Relaxed point defects in MnTiCo2 (Fm-3m)

Each is one defect in a periodic cell, named by the atoms that it adds and removes. Nearby atoms may have rearranged, and its site needn't be the most stable one. Unless it was free, the lattice is the bulk crystal's, which may come from another functional.

One Ti vacancy (Co32Mn16Ti15, net moment 82.3 μB), relaxed in r2SCAN:
63
Lattice="-5.8482 5.8482 -5.8482 5.8482 5.8482 -5.8482 5.8482 -5.8482 -5.8482" pbc="T T T"
Co 4.398 4.398 -16.065
Ti 2.924 2.924 -14.618
Co 1.459 1.459 -13.152
Co 10.233 1.46 -13.151
Co 7.303 4.347 -13.151
Co 4.391 4.391 -13.153
Co 4.347 7.303 -13.151
Co 1.461 10.233 -13.151
Mn 0.001 0.001 -11.682
Mn 2.926 2.926 -11.699
Ti 5.838 2.913 -11.686
Mn 8.772 2.922 -11.69
Ti 2.913 5.838 -11.686
Mn 2.922 8.772 -11.69
Co 1.461 -1.455 -10.219
Co -1.455 1.46 -10.219
Co 1.505 1.505 -10.218
Co 4.352 1.485 -10.2
Co 7.309 1.455 -10.233
Co 4.339 4.339 -10.187
Co 1.486 4.352 -10.2
Co 1.455 7.309 -10.233
Mn 5.842 -2.924 -8.77
Ti 5.843 -0.006 -8.777
Mn 8.77 -0.006 -8.772
Mn 5.851 2.926 -8.774
Ti 8.77 2.924 -8.772
Mn -2.924 5.842 -8.77
Ti -0.006 5.842 -8.777
Ti 5.838 5.838 -8.761
Mn 2.926 5.851 -8.774
Mn -0.006 8.77 -8.772
Ti 2.924 8.77 -8.772
Ti 0.049 0.049 -8.702
Mn 2.899 0.029 -8.747
Mn 0.029 2.899 -8.747
Co 2.892 2.891 -8.739
Co 4.37 1.505 -7.353
Co 1.505 4.37 -7.353
Co 4.371 -1.455 -7.309
Co 7.304 -1.463 -7.308
Co 7.304 1.459 -7.307
Co -1.455 4.371 -7.309
Co 4.352 4.352 -7.334
Co -1.463 7.303 -7.308
Co 1.459 7.304 -7.307
Mn 0.004 0.004 -5.852
Ti 2.854 0.049 -5.897
Ti 0.049 2.854 -5.897
Mn 2.899 2.899 -5.877
Ti 5.843 -2.92 -5.842
Mn 5.835 0.001 -5.849
Ti 5.843 2.928 -5.842
Ti -2.92 5.842 -5.842
Mn 0.001 5.834 -5.849
Ti 2.929 5.842 -5.842
Co 1.456 -1.457 -4.391
Co 4.369 -1.451 -4.398
Co -1.457 1.456 -4.391
Co 4.371 1.46 -4.393
Co -1.45 4.368 -4.398
Co 1.461 4.371 -4.393
Co 1.455 1.455 -4.346

One Mn vacancy (Co32Mn15Ti16, net moment 78.9 μB), relaxed in r2SCAN:
63
Lattice="-5.8482 5.8482 -5.8482 5.8482 5.8482 -5.8482 5.8482 -5.8482 -5.8482" pbc="T T T"
Co 4.427 4.428 -16.089
Co 4.383 4.383 -13.164
Co 7.313 4.381 -13.161
Co 4.381 7.313 -13.161
Ti 2.954 0.01 -11.687
Mn 2.919 2.919 -11.693
Ti 5.852 2.918 -11.703
Mn 8.773 2.914 -11.694
Ti 0.009 2.954 -11.687
Ti 2.918 5.853 -11.703
Mn 2.914 8.773 -11.694
Co 7.332 1.441 -10.255
Co 10.267 1.425 -10.271
Co 4.384 4.384 -10.271
Co 1.441 7.332 -10.255
Co 1.425 10.268 -10.271
Co 1.455 1.455 -10.241
Co 4.386 1.472 -10.224
Co 1.472 4.387 -10.224
Co 7.297 4.382 -10.221
Co 4.382 7.298 -10.221
Mn 2.919 0.003 -8.777
Ti 5.852 -0.007 -8.778
Mn 8.773 0.002 -8.782
Mn 0.003 2.919 -8.777
Mn 5.837 2.928 -8.768
Ti 8.772 2.921 -8.775
Mn 2.928 5.837 -8.768
Ti -0.007 5.853 -8.778
Mn 0.002 8.773 -8.782
Ti 2.921 8.772 -8.775
Ti 0.009 0.01 -8.742
Ti 2.997 2.997 -8.699
Ti 5.78 5.78 -8.734
Co 4.427 -4.393 -7.269
Co 4.383 -1.468 -7.313
Co 7.313 -1.465 -7.315
Co 4.384 1.425 -7.312
Co 1.472 1.472 -7.31
Co 7.297 1.475 -7.314
Co -4.393 4.428 -7.269
Co -1.468 4.383 -7.313
Co 1.425 4.384 -7.312
Co -1.465 7.313 -7.315
Co 1.475 7.298 -7.314
Mn 2.928 2.928 -5.859
Ti 5.78 2.962 -5.916
Ti 2.962 5.78 -5.916
Mn 0 0 -5.847
Ti 2.918 -0.007 -5.844
Mn 5.848 0.001 -5.848
Ti -0.007 2.918 -5.844
Mn 0.001 5.848 -5.848
Co 5.846 5.846 -5.85
Co 4.381 -1.465 -4.383
Co 1.441 1.441 -4.364
Co 4.382 1.475 -4.399
Co -1.465 4.381 -4.383
Co 1.475 4.382 -4.399
Mn 2.914 0.002 -2.923
Mn 0.002 2.914 -2.923
Ti 2.921 2.921 -2.924
Co 1.425 1.425 -1.429

One Co vacancy (Co31Mn16Ti16, net moment 77.4 μB), relaxed in r2SCAN:
63
Lattice="-5.8482 5.8482 -5.8482 5.8482 5.8482 -5.8482 5.8482 -5.8482 -5.8482" pbc="T T T"
Co 4.396 4.396 -16.087
Ti 2.93 2.93 -14.625
Mn 5.846 2.93 -14.619
Mn 2.93 5.846 -14.619
Co 4.406 4.406 -13.178
Co 4.376 1.467 -13.148
Co 1.467 4.376 -13.148
Mn 0.009 0.009 -11.687
Mn 2.915 2.915 -11.687
Ti 5.853 2.93 -11.702
Mn 5.846 5.846 -11.702
Ti 2.93 5.853 -11.702
Ti 2.851 0.073 -11.623
Ti 0.073 2.851 -11.623
Co 4.376 -1.452 -10.23
Co 4.421 1.462 -10.234
Co 7.31 1.462 -10.234
Co 10.2 1.462 -10.234
Co -1.452 4.376 -10.23
Co 1.462 4.421 -10.234
Co 4.376 4.376 -10.239
Co 1.462 7.31 -10.234
Co 1.462 10.2 -10.234
Ti 2.93 -2.929 -8.766
Mn 5.846 -2.922 -8.767
Mn 2.915 0.009 -8.782
Ti 5.853 -0.006 -8.766
Ti 0.073 0.073 -8.845
Ti -2.929 2.93 -8.766
Mn 0.009 2.915 -8.782
Ti 2.851 2.851 -8.845
Mn 5.842 2.926 -8.771
Mn -2.922 5.846 -8.767
Mn 2.926 5.842 -8.771
Ti 5.842 5.842 -8.777
Ti -0.006 5.853 -8.766
Co 4.396 -4.391 -7.3
Co 1.467 -1.452 -7.321
Co 4.406 -1.482 -7.29
Co -1.452 1.467 -7.321
Co 1.462 1.462 -7.276
Co 4.376 1.458 -7.321
Co 7.31 1.462 -7.31
Co -4.391 4.396 -7.3
Co -1.482 4.406 -7.29
Co 1.458 4.376 -7.321
Co 4.366 4.366 -7.33
Co 1.462 7.31 -7.31
Mn 2.926 2.926 -5.854
Ti 5.842 2.92 -5.854
Ti 2.92 5.842 -5.854
Mn 2.93 -2.922 -5.85
Ti 2.93 -0.006 -5.844
Mn 5.846 -0.006 -5.85
Mn -2.922 2.93 -5.85
Ti -0.006 2.93 -5.844
Mn -0.006 5.846 -5.85
Co 1.462 -1.462 -4.386
Co -1.462 1.462 -4.386
Co 1.462 1.462 -4.386
Co 4.386 1.462 -4.386
Co 1.462 4.386 -4.386
Co 1.462 1.462 -1.497
